Relaxed structures from a DFT study of an O vacancy near the interface of SiO2 on Si0.5Ge0.5(001) strained to Si

They can include metastable forms and reference structures, such as a clean host or a free molecule. Learned potentials proposed many of the starting structures, and made any amorphous part.

A periodic cell (Ge44H6O68Si89), relaxed in r2SCAN:
207
Lattice="10.8886 0 0 0 10.8886 0 0.5626 0.159 30.5215" pbc="T T T"
O 8.369 2.571 0.241
O 2.869 8.078 0.178
Si 1.7 7.01 0.647
Si 1.328 1.062 0.669
Si 4.353 4.137 0.659
Si 3.947 9.23 0.66
Si 7.261 1.469 0.758
Si 9.431 3.71 0.779
Si 9.096 8.96 0.816
Si 7.497 7.21 0.886
Si 2.799 5.355 1.946
Ge 5.696 2.741 2.033
Si 8.307 5.359 2.046
Ge 5.621 8.13 1.983
Ge 0.133 8.155 2
Si 2.823 10.787 2.033
Ge 0.143 2.568 2.075
Si 8.255 10.745 2.115
Ge 4.206 1.336 3.367
Si 1.513 4.003 3.397
Ge 4.195 6.715 3.367
Ge 9.691 6.72 3.442
Ge 9.631 1.225 3.499
Si 6.991 4.068 3.502
Si 1.479 9.489 3.457
Si 6.87 9.496 3.503
Si 2.873 2.707 4.801
Si 2.864 8.13 4.782
Si 8.293 8.131 4.806
Si 8.327 2.688 4.853
Ge 0.163 5.317 4.866
Ge 5.555 5.375 4.862
Ge 0.127 10.776 4.919
Ge 5.523 10.85 4.882
Ge 1.533 1.331 6.235
Ge 1.552 6.756 6.228
Ge 6.967 6.775 6.244
Si 4.147 9.472 6.24
Ge 6.965 1.339 6.258
Si 4.18 4.031 6.251
Si 9.647 4.008 6.268
Si 9.602 9.442 6.27
Si 8.296 5.364 7.634
Ge 0.143 8.131 7.646
Ge 5.571 8.173 7.648
Si 2.83 10.814 7.643
Ge 0.153 2.698 7.679
Ge 5.588 2.73 7.664
Si 2.861 5.374 7.66
Si 8.284 10.814 7.657
Ge 4.173 1.326 9.023
Ge 9.641 6.734 9.039
Ge 9.622 1.311 9.076
Si 1.534 4.044 9.069
Si 6.974 4.063 9.072
Ge 4.193 6.774 9.07
Si 1.501 9.492 9.058
Si 6.94 9.51 9.068
Si 8.296 8.14 10.407
Si 2.884 2.716 10.458
Si 8.299 2.727 10.481
Ge 5.598 5.393 10.484
Ge 11.027 5.358 10.465
Si 2.849 8.18 10.463
Ge 11.02 10.814 10.488
Ge 5.545 10.864 10.457
Si 9.589 9.458 11.827
Ge 1.554 1.336 11.865
Ge 6.903 1.384 11.882
Si 9.655 4.045 11.893
Si 4.213 4.052 11.877
Ge 1.532 6.757 11.856
Ge 6.999 6.795 11.882
Si 4.161 9.551 11.866
Ge 10.958 8.101 13.219
Ge 5.584 8.235 13.211
Si 8.215 10.793 13.177
Ge 11.066 2.714 13.275
Si 2.904 5.396 13.265
Si 8.337 5.4 13.297
Si 2.861 10.873 13.335
Ge 5.556 2.781 13.382
Ge 9.595 1.238 14.51
Ge 4.26 6.842 14.627
Si 1.452 9.431 14.567
Si 1.584 4.066 14.669
Si 6.911 9.54 14.678
Ge 4.164 1.39 14.833
Si 7.013 4.138 14.752
Ge 9.639 6.77 14.768
Si 10.93 10.716 15.868
Si 8.374 2.656 15.975
Si 2.806 8.165 15.977
Ge 11.128 5.387 16.106
Ge 5.809 5.709 16.12
Si 8.273 8.244 16.077
Si 3.013 2.985 16.236
Ge 5.618 10.894 16.187
O 1.077 0.887 16.571
Si 10.081 3.607 17.253
Si 7.317 1.172 17.439
Si 4.23 4.598 17.361
Si 1.834 6.582 17.407
Si 3.975 9.613 17.363
Si 9.441 9.757 17.382
Si 0.794 1.993 17.725
O 2.292 2.64 17.729
Ge 6.942 7.2 17.75
O 3.067 5.629 17.921
O 8.409 10.928 17.925
H 3.053 10.565 18.044
O 5.027 3.967 18.632
H 9.664 3.989 18.614
O 6.832 2.022 18.749
O 1.128 7.224 18.726
O 10.007 8.974 18.711
Si 5.36 8.585 18.881
O 11.179 1.186 19.037
Si 6.354 3.437 19.379
O 7.573 4.513 19.376
O 9.613 6.429 19.46
Si 10.655 7.683 19.459
Si 8.022 6.067 19.614
O 5.984 9.871 19.718
O 4.779 7.559 20.03
Si 10.957 1.225 20.637
O 5.912 3.207 20.899
O 11.06 8.142 20.956
O 9.386 1.175 21.082
O 0.744 2.595 21.126
O 7.71 6.41 21.181
Si 5.695 10.441 21.214
O 0.765 10.77 21.232
O 4.769 0.868 21.259
O 3.323 2.995 21.535
Si 4.554 7.738 21.63
Si 4.799 2.409 21.75
O 1.618 4.969 21.869
Si 11.021 9.444 21.919
O 7.112 10.818 21.871
Si 1.827 3.352 22.046
O 3.041 7.284 21.961
O 4.878 9.282 22.011
Si 8.647 0.241 22.201
O 9.46 9.731 22.261
O 5.534 6.81 22.502
Si 7.035 6.254 22.65
Si 2.364 6.071 22.788
O 6.982 4.719 23.154
O 5.316 2.584 23.274
O 0.954 9.167 23.276
O 1.534 2.831 23.545
O 8.717 0.955 23.641
O 3.52 5.242 23.565
O 7.801 7.148 23.761
O 1.398 6.672 23.925
Si 6.251 3.624 24.103
H 1.953 3.269 24.295
Si 0.792 8.072 24.453
O 10.135 7.812 24.733
O 7.357 2.799 24.918
Si 8.035 1.348 25.049
Si 3.903 5.122 25.123
Si 8.606 7.563 25.095
O 5.32 4.37 25.194
O 6.876 0.266 25.455
O 2.694 4.236 25.762
O 4.056 6.579 25.786
O 1.522 8.567 25.791
O 8.092 8.935 25.79
O 5.538 8.774 26.12
O 9.202 1.488 26.166
O 8.497 6.396 26.216
Si 6.814 9.773 26.311
H 2.748 10.608 26.648
Si 10.744 1.282 26.668
O 0.693 2.705 26.678
Si 4.659 7.619 26.866
Si 1.979 3.602 27.076
Si 2.215 9.3 27.055
O 3.42 8.349 27.588
O 3.108 2.713 27.814
Si 8.684 6.51 27.833
O 5.527 6.776 27.95
O 6.841 10.215 27.873
O 5.406 4.091 27.983
O 1.539 4.835 28.004
O 10.619 0.77 28.228
O 10.236 6.279 28.229
H 8.295 7.842 28.294
O 1.183 9.462 28.29
O 5.26 1.42 28.355
O 7.692 5.388 28.486
Si 4.532 2.843 28.559
Si 6.081 5.417 28.645
Si 6.11 0.206 29.015
Si 0.543 5.563 29.036
Si 11.101 10.421 29.152
O 9.879 9.537 29.744
O 1.456 6.615 29.857
O 5.115 10.125 29.851
O 7.222 0.871 29.97
O 10.773 4.461 30.005
H 2.448 1.971 30.067
O 4.295 3.192 30.13
O 5.708 5.395 30.233
O 0.929 10.975 30.492

A periodic cell (Ge44H6O68Si89, charge +1, net moment 1 μB), relaxed in r2SCAN:
207
Lattice="10.8886 0 0 0 10.8886 0 0.5626 0.159 30.5215" pbc="T T T"
O 8.366 2.582 0.24
O 2.86 8.092 0.176
Si 4.353 4.15 0.639
Si 1.696 7.018 0.632
Si 3.943 9.243 0.643
Si 1.324 1.071 0.651
Si 7.26 1.475 0.744
Si 9.431 3.723 0.763
Si 9.093 8.971 0.793
Si 7.481 7.219 0.871
Si 2.802 5.366 1.94
Ge 5.69 2.748 2.02
Si 8.314 5.375 2.04
Ge 5.606 8.147 1.978
Ge 0.123 8.157 1.995
Si 2.821 10.8 2.021
Ge 0.145 2.579 2.064
Si 8.258 10.752 2.109
Ge 4.21 1.34 3.355
Si 1.517 4.008 3.385
Ge 4.197 6.722 3.359
Ge 9.701 6.717 3.445
Si 1.479 9.493 3.438
Ge 9.639 1.233 3.485
Si 6.992 4.072 3.48
Si 6.873 9.497 3.491
Si 2.877 2.71 4.798
Si 8.328 2.695 4.847
Si 2.864 8.135 4.782
Si 8.299 8.134 4.807
Ge 0.173 5.322 4.866
Ge 5.562 5.382 4.856
Ge 0.132 10.779 4.914
Ge 5.528 10.855 4.876
Ge 1.536 1.334 6.226
Ge 6.967 1.341 6.247
Si 4.185 4.038 6.239
Ge 1.558 6.759 6.225
Ge 6.97 6.778 6.238
Si 4.152 9.479 6.231
Si 9.653 4.013 6.258
Si 9.607 9.449 6.261
Si 8.304 5.368 7.636
Ge 0.147 8.134 7.647
Ge 5.572 8.177 7.649
Si 2.837 10.82 7.646
Ge 0.154 2.7 7.68
Ge 5.59 2.734 7.662
Si 2.87 5.38 7.664
Si 8.29 10.822 7.659
Ge 4.178 1.334 9.02
Ge 9.645 6.74 9.037
Ge 9.628 1.316 9.075
Si 1.54 4.047 9.062
Si 6.978 4.066 9.066
Ge 4.199 6.779 9.069
Si 1.505 9.496 9.053
Si 6.943 9.515 9.062
Si 8.298 8.144 10.413
Si 2.888 2.721 10.465
Si 8.302 2.731 10.488
Ge 5.606 5.398 10.49
Ge 11.034 5.363 10.468
Si 2.852 8.184 10.471
Ge 11.026 10.819 10.493
Ge 5.551 10.871 10.461
Si 9.595 9.463 11.828
Ge 1.558 1.339 11.867
Ge 6.906 1.39 11.883
Si 4.219 4.058 11.878
Si 9.66 4.051 11.892
Ge 1.537 6.76 11.858
Ge 7.004 6.799 11.885
Si 4.166 9.557 11.866
Ge 10.961 8.104 13.226
Ge 5.588 8.24 13.219
Si 8.22 10.799 13.182
Ge 11.07 2.718 13.284
Si 2.911 5.401 13.274
Si 8.345 5.405 13.306
Si 2.868 10.878 13.342
Ge 5.562 2.787 13.39
Ge 9.597 1.245 14.513
Ge 4.264 6.847 14.634
Si 1.458 9.436 14.568
Si 1.589 4.071 14.673
Si 6.917 9.547 14.682
Ge 4.169 1.396 14.836
Si 7.019 4.145 14.758
Ge 9.645 6.774 14.775
Si 10.937 10.723 15.872
Si 8.381 2.662 15.984
Si 2.81 8.171 15.983
Ge 11.135 5.39 16.115
Ge 5.816 5.718 16.128
Si 8.28 8.252 16.084
Si 3.02 2.991 16.244
Ge 5.625 10.9 16.192
O 1.084 0.902 16.558
Si 10.088 3.612 17.264
Si 7.323 1.178 17.447
Si 4.237 4.604 17.37
Si 1.84 6.589 17.417
Si 3.98 9.621 17.365
Si 9.451 9.764 17.391
Si 0.802 1.994 17.728
O 2.3 2.643 17.731
Ge 6.949 7.208 17.756
O 3.074 5.635 17.924
O 8.416 10.934 17.926
H 3.056 10.575 18.039
O 5.035 3.971 18.636
H 9.668 3.998 18.622
O 1.134 7.232 18.732
O 10.017 8.98 18.714
O 6.838 2.028 18.752
Si 5.364 8.595 18.886
O 11.186 1.175 19.029
Si 6.362 3.443 19.386
O 7.581 4.52 19.37
O 9.619 6.436 19.457
Si 10.661 7.689 19.468
Si 8.031 6.072 19.618
O 5.985 9.884 19.712
O 4.783 7.566 20.027
Si 10.968 1.226 20.633
O 5.923 3.215 20.904
O 11.063 8.148 20.964
O 9.396 1.18 21.073
O 0.758 2.601 21.103
O 7.713 6.417 21.179
Si 5.7 10.451 21.215
O 0.776 10.775 21.234
O 4.776 0.878 21.262
O 3.332 3.008 21.53
Si 4.557 7.746 21.628
Si 4.806 2.418 21.753
O 1.622 4.977 21.856
Si 11.03 9.452 21.925
O 7.121 10.824 21.862
Si 1.832 3.36 22.032
O 3.043 7.294 21.954
O 4.886 9.289 22.008
Si 8.655 0.252 22.195
O 9.47 9.744 22.268
O 5.535 6.814 22.497
Si 7.037 6.262 22.649
Si 2.369 6.077 22.777
O 6.99 4.728 23.155
O 5.322 2.594 23.278
O 0.961 9.174 23.282
O 1.532 2.837 23.53
O 8.719 0.976 23.631
O 3.527 5.246 23.552
O 7.8 7.163 23.756
O 1.407 6.674 23.921
Si 6.256 3.636 24.104
H 1.954 3.275 24.279
Si 0.798 8.07 24.451
O 10.141 7.807 24.728
O 7.36 2.813 24.926
Si 8.036 1.361 25.039
Si 3.908 5.133 25.109
Si 8.61 7.572 25.087
O 5.325 4.385 25.194
O 6.881 0.275 25.446
O 2.698 4.248 25.75
O 4.055 6.591 25.774
O 1.519 8.564 25.796
O 8.106 8.947 25.785
O 5.549 8.779 26.107
O 9.207 1.488 26.157
O 8.493 6.407 26.211
Si 6.823 9.781 26.296
H 2.738 10.613 26.638
Si 10.739 1.305 26.664
O 0.703 2.709 26.663
Si 4.67 7.626 26.851
Si 2.224 9.298 27.049
Si 1.984 3.612 27.059
O 3.437 8.36 27.584
O 3.111 2.723 27.802
Si 8.684 6.522 27.823
O 5.535 6.781 27.936
O 6.847 10.222 27.862
O 5.417 4.094 27.979
O 1.539 4.84 27.991
O 10.634 0.775 28.214
O 10.236 6.293 28.226
H 8.295 7.851 28.294
O 1.198 9.465 28.292
O 5.261 1.428 28.355
Si 4.533 2.853 28.547
O 7.701 5.398 28.489
Si 6.089 5.424 28.631
Si 6.114 0.212 28.999
Si 0.545 5.569 29.019
Si 11.11 10.427 29.138
O 9.882 9.545 29.728
O 1.457 6.618 29.849
O 5.12 10.129 29.84
O 7.227 0.87 29.962
H 2.445 1.974 30.045
O 10.776 4.467 29.992
O 4.287 3.206 30.119
O 5.713 5.408 30.223
O 0.92 10.981 30.491

A periodic cell (Ge44H6O68Si89), relaxed in r2SCAN:
207
Lattice="10.8886 0 0 0 10.8886 0 0.5626 0.159 30.5215" pbc="T T T"
O 2.844 8.158 0.121
O 8.372 2.673 0.238
Si 4.405 4.109 0.57
Si 1.664 7.093 0.583
Si 3.921 9.315 0.614
Si 1.317 1.291 0.717
Si 7.271 1.549 0.749
Si 7.513 7.361 0.7
Si 9.15 9.139 0.684
Si 9.452 3.772 0.843
Si 2.796 5.375 1.814
Ge 5.622 8.218 1.907
Ge 5.713 2.803 2.038
Si 8.317 5.513 1.962
Ge 0.128 8.259 1.951
Si 2.802 10.886 1.987
Si 8.271 10.82 2.092
Ge 0.083 2.627 2.208
Ge 4.212 1.39 3.348
Ge 4.197 6.75 3.268
Si 1.534 4.09 3.379
Si 7.021 4.173 3.447
Ge 9.705 6.807 3.409
Si 1.484 9.567 3.421
Si 6.873 9.546 3.458
Ge 9.595 1.251 3.566
Si 2.874 8.173 4.716
Si 2.883 2.77 4.778
Si 8.307 2.771 4.845
Ge 0.17 5.409 4.832
Ge 5.55 5.437 4.812
Si 8.298 8.196 4.783
Ge 0.138 10.809 4.931
Ge 5.529 10.896 4.852
Ge 1.542 1.391 6.218
Ge 6.952 1.398 6.238
Si 4.191 4.088 6.226
Si 9.66 4.075 6.241
Ge 1.566 6.824 6.201
Ge 6.964 6.828 6.211
Si 4.15 9.509 6.201
Si 9.604 9.484 6.269
Si 2.865 5.428 7.631
Si 8.294 5.412 7.608
Ge 0.144 8.171 7.637
Ge 5.571 8.219 7.625
Si 2.834 10.855 7.615
Si 8.283 10.872 7.637
Ge 0.153 2.753 7.658
Ge 5.576 2.775 7.651
Ge 4.173 1.36 9.011
Si 1.542 4.09 9.049
Ge 9.643 6.768 9.026
Si 1.505 9.534 9.041
Si 6.943 9.555 9.048
Ge 9.629 1.355 9.059
Si 6.979 4.099 9.052
Ge 4.199 6.813 9.054
Si 2.881 2.751 10.443
Si 2.849 8.214 10.448
Si 8.296 8.176 10.391
Ge 5.546 10.898 10.446
Si 8.299 2.76 10.469
Ge 5.598 5.423 10.468
Ge 11.028 5.388 10.453
Ge 11.02 10.85 10.473
Ge 1.534 6.787 11.847
Si 9.593 9.486 11.818
Ge 1.556 1.365 11.854
Ge 6.909 1.409 11.876
Si 4.216 4.077 11.867
Si 9.657 4.071 11.883
Ge 7.001 6.822 11.867
Si 4.164 9.578 11.856
Ge 10.957 8.126 13.217
Ge 5.58 8.252 13.201
Si 8.216 10.81 13.177
Ge 11.064 2.735 13.267
Si 2.904 5.42 13.258
Si 8.336 5.422 13.286
Si 2.86 10.895 13.324
Ge 5.554 2.8 13.377
Ge 9.602 1.252 14.507
Ge 4.262 6.86 14.63
Si 1.458 9.452 14.566
Si 1.585 4.083 14.659
Si 7.014 4.156 14.746
Si 6.909 9.543 14.676
Ge 4.165 1.4 14.832
Ge 9.638 6.783 14.764
Si 10.929 10.724 15.872
Si 8.37 2.664 15.967
Si 2.804 8.178 15.985
Ge 11.124 5.391 16.102
Ge 5.809 5.718 16.125
Si 8.259 8.235 16.086
Si 3.01 2.998 16.229
Ge 5.613 10.89 16.186
O 1.069 0.882 16.601
Si 10.073 3.611 17.254
Si 7.314 1.169 17.424
Si 4.225 4.606 17.36
Si 1.825 6.588 17.408
Si 3.986 9.604 17.387
Si 9.432 9.75 17.375
Si 0.794 2.002 17.742
O 2.287 2.658 17.721
Ge 6.946 7.183 17.787
O 3.064 5.64 17.919
O 8.41 10.932 17.917
H 3.068 10.561 18.069
O 5.017 3.975 18.636
H 9.637 4.008 18.604
O 6.811 2.01 18.73
O 1.112 7.212 18.734
O 9.993 8.961 18.703
Si 5.362 8.565 18.921
O 11.214 1.209 19.076
Si 6.321 3.404 19.391
O 7.546 4.476 19.438
O 9.599 6.415 19.484
Si 10.637 7.673 19.462
Si 8.017 6.027 19.671
O 5.971 9.854 19.768
O 4.797 7.53 20.073
Si 10.906 1.243 20.661
O 5.837 3.103 20.887
O 9.314 1.185 21.02
O 11.036 8.147 20.957
O 0.632 2.623 21.201
O 4.629 0.79 21.282
O 7.752 6.324 21.26
Si 5.645 10.425 21.257
O 0.678 10.786 21.298
O 3.225 2.976 21.454
Si 4.678 2.351 21.718
Si 4.592 7.677 21.68
O 1.586 4.989 21.901
Si 10.905 9.439 21.923
O 7.02 10.946 21.911
O 3.061 7.279 22.012
Si 1.772 3.368 22.06
O 4.947 9.211 22.084
Si 8.587 0.271 22.158
O 9.32 9.714 22.156
O 5.549 6.69 22.522
Si 7.037 6.088 22.703
Si 2.339 6.083 22.827
O 6.984 4.515 23.119
O 5.123 2.559 23.262
O 0.729 9.151 23.336
O 8.783 0.972 23.599
O 1.555 2.848 23.572
O 3.478 5.238 23.609
O 7.76 6.893 23.909
O 1.366 6.695 23.951
Si 6.164 3.491 24.083
H 2.008 3.274 24.307
Si 0.673 8.042 24.507
O 7.109 2.498 24.929
O 10.055 7.661 24.867
Si 8.098 1.225 25.036
Si 3.932 5.144 25.148
O 5.355 4.396 25.155
Si 8.617 7.097 25.27
O 7.321 10.746 25.484
O 2.769 4.241 25.837
O 4.046 6.608 25.806
O 1.398 8.61 25.817
O 8.758 5.647 26.014
O 9.258 1.66 26.076
O 7.969 8.242 26.238
O 5.481 8.831 26.225
H 2.909 10.577 26.343
Si 6.953 9.493 26.459
O 0.683 2.922 26.73
Si 4.59 7.654 26.918
Si 2.194 9.45 26.949
Si 10.062 2.485 27.218
Si 2.076 3.619 27.155
Si 9.06 4.897 27.443
O 3.301 8.403 27.581
O 3.119 2.566 27.809
O 5.281 4.103 27.86
O 5.516 6.769 27.942
O 1.122 10.059 28.015
O 6.971 10.118 27.964
O 10.257 5.812 28.121
O 5.4 1.399 28.186
O 1.829 4.814 28.212
O 7.672 5.096 28.291
O 10.342 1.323 28.363
Si 4.584 2.767 28.472
Si 6.087 5.358 28.527
Si 6.18 0.21 28.983
Si 11.034 10.881 29.025
Si 0.644 5.492 29.076
O 9.938 9.84 29.646
O 1.323 6.767 29.804
H 7.769 7.243 29.796
O 5.102 10.212 29.808
O 7.239 0.943 29.955
O 4.488 3.066 30.064
O 10.977 4.41 30.135
O 5.791 5.333 30.132
O 0.984 0.427 30.332
H 2.461 2.417 30.31

A periodic cell (Ge44H6O68Si89), relaxed in HSE06:
207
Lattice="10.8886 0 0 0 10.8886 0 0.5626 0.159 30.5215" pbc="T T T"
O 2.856 8.146 0.134
O 8.372 2.67 0.255
Si 4.415 4.116 0.569
Si 1.678 7.082 0.59
Si 3.929 9.304 0.625
Si 1.326 1.268 0.718
Si 7.527 7.355 0.717
Si 9.162 9.137 0.69
Si 7.276 1.542 0.755
Si 9.453 3.765 0.855
Si 2.813 5.376 1.824
Ge 5.633 8.211 1.917
Ge 5.713 2.795 2.037
Si 8.322 5.505 1.976
Ge 0.136 8.249 1.955
Si 2.8 10.866 1.996
Si 8.277 10.813 2.095
Ge 0.096 2.616 2.206
Ge 4.212 1.381 3.347
Ge 4.207 6.747 3.278
Si 1.546 4.083 3.377
Si 7.022 4.164 3.45
Ge 9.712 6.801 3.415
Si 1.489 9.552 3.431
Si 6.882 9.541 3.462
Ge 9.602 1.245 3.567
Si 2.881 8.165 4.722
Si 2.888 2.763 4.778
Si 8.312 2.765 4.842
Ge 0.179 5.399 4.829
Ge 5.555 5.429 4.816
Si 8.304 8.191 4.783
Ge 5.533 10.89 4.85
Ge 0.142 10.8 4.932
Ge 1.548 1.383 6.216
Ge 6.958 1.391 6.235
Si 4.194 4.08 6.226
Si 9.665 4.068 6.236
Ge 1.573 6.814 6.202
Ge 6.971 6.821 6.21
Si 4.154 9.504 6.2
Si 9.605 9.477 6.269
Ge 5.581 2.769 7.646
Si 2.87 5.418 7.631
Si 8.301 5.403 7.603
Ge 0.149 8.163 7.631
Ge 5.575 8.212 7.622
Si 2.84 10.847 7.612
Si 8.286 10.864 7.634
Ge 0.156 2.745 7.654
Ge 4.177 1.353 9.005
Si 1.546 4.081 9.044
Si 6.985 4.092 9.045
Ge 9.646 6.761 9.021
Si 1.51 9.526 9.034
Si 6.947 9.548 9.044
Ge 9.63 1.349 9.055
Ge 4.202 6.808 9.05
Si 2.884 2.744 10.434
Ge 11.032 5.383 10.446
Si 2.85 8.209 10.441
Si 8.299 8.169 10.383
Ge 5.551 10.891 10.44
Si 8.3 2.754 10.462
Ge 5.604 5.416 10.459
Ge 11.023 10.841 10.464
Ge 1.56 1.356 11.844
Ge 1.538 6.782 11.842
Si 9.595 9.479 11.807
Si 4.163 9.573 11.845
Ge 6.912 1.403 11.872
Si 4.218 4.07 11.855
Si 9.657 4.066 11.871
Ge 7.004 6.816 11.858
Ge 11.065 2.728 13.249
Si 2.911 5.412 13.245
Ge 10.958 8.122 13.209
Ge 5.578 8.245 13.186
Si 8.22 10.798 13.165
Si 8.337 5.415 13.273
Si 2.862 10.887 13.314
Ge 5.552 2.794 13.368
Ge 9.608 1.245 14.491
Si 1.588 4.075 14.638
Ge 4.262 6.854 14.619
Si 1.463 9.448 14.559
Si 7.014 4.151 14.73
Si 6.908 9.535 14.66
Ge 4.163 1.392 14.822
Ge 9.634 6.777 14.751
Si 8.37 2.657 15.941
Si 10.928 10.716 15.86
Si 2.806 8.17 15.975
Ge 11.127 5.383 16.074
Ge 5.811 5.713 16.112
Si 8.245 8.223 16.07
Si 3.001 2.991 16.212
Ge 5.614 10.879 16.17
O 1.058 0.858 16.619
Si 10.07 3.606 17.221
Si 4.221 4.597 17.34
Si 9.422 9.738 17.345
Si 7.317 1.165 17.4
Si 1.824 6.576 17.39
Si 3.99 9.594 17.376
Si 0.786 2.001 17.732
O 2.276 2.655 17.697
Ge 6.941 7.172 17.782
O 3.063 5.631 17.896
O 8.412 10.926 17.886
H 3.074 10.553 18.052
O 5.02 3.966 18.609
H 9.623 4.019 18.562
O 6.815 2.012 18.7
O 1.101 7.197 18.708
O 9.987 8.941 18.663
Si 5.358 8.559 18.918
O 11.204 1.246 19.082
Si 6.319 3.397 19.37
O 7.541 4.468 19.429
Si 10.632 7.668 19.437
O 9.595 6.411 19.479
Si 8.017 6.014 19.666
O 5.962 9.847 19.762
O 4.797 7.53 20.073
Si 10.903 1.256 20.665
O 5.824 3.089 20.86
O 11.036 8.162 20.922
O 9.315 1.195 21.031
O 0.63 2.626 21.222
O 4.63 0.78 21.277
O 7.758 6.304 21.255
Si 5.646 10.418 21.251
O 0.676 10.792 21.28
O 3.222 2.962 21.458
Si 4.677 2.341 21.705
Si 4.601 7.675 21.678
O 1.596 4.982 21.916
Si 10.905 9.444 21.896
O 7.024 10.935 21.895
O 3.075 7.269 22.012
Si 1.777 3.362 22.073
O 4.949 9.209 22.081
O 9.323 9.714 22.132
Si 8.587 0.265 22.152
O 5.569 6.701 22.518
Si 7.049 6.084 22.7
Si 2.347 6.083 22.831
O 6.975 4.516 23.122
O 5.134 2.549 23.242
O 0.725 9.15 23.306
O 8.776 0.946 23.601
O 1.567 2.84 23.582
O 3.481 5.245 23.62
O 1.369 6.707 23.942
O 7.786 6.88 23.902
Si 6.16 3.481 24.074
H 2 3.278 24.319
Si 0.679 8.056 24.489
O 7.11 2.489 24.911
O 10.066 7.678 24.868
Si 8.097 1.22 25.034
O 5.341 4.364 25.153
Si 3.933 5.134 25.154
Si 8.632 7.104 25.266
O 7.317 10.752 25.498
O 2.76 4.246 25.841
O 4.067 6.592 25.814
O 1.414 8.641 25.784
O 8.784 5.662 26.018
O 9.255 1.67 26.066
O 7.972 8.25 26.223
O 5.487 8.822 26.233
H 2.923 10.592 26.361
Si 6.953 9.493 26.463
O 0.692 2.907 26.731
Si 4.595 7.646 26.921
Si 2.198 9.456 26.938
Si 10.068 2.479 27.209
Si 2.078 3.612 27.157
Si 9.074 4.901 27.441
O 3.297 8.396 27.563
O 3.133 2.571 27.803
O 5.303 4.097 27.864
O 5.514 6.764 27.951
O 1.115 10.048 28.001
O 6.962 10.116 27.968
O 10.265 5.807 28.134
O 5.4 1.399 28.212
O 1.821 4.793 28.22
O 10.338 1.309 28.347
O 7.681 5.101 28.278
Si 4.591 2.772 28.477
Si 6.099 5.356 28.527
Si 6.182 0.206 28.995
Si 11.036 10.873 29.014
Si 0.648 5.481 29.087
O 9.951 9.836 29.654
O 1.343 6.745 29.815
H 7.79 7.231 29.815
O 5.113 10.21 29.828
O 7.245 0.934 29.963
O 4.475 3.091 30.062
O 10.972 4.413 30.149
O 5.812 5.328 30.132
O 0.994 0.43 30.308
H 2.508 2.385 30.329
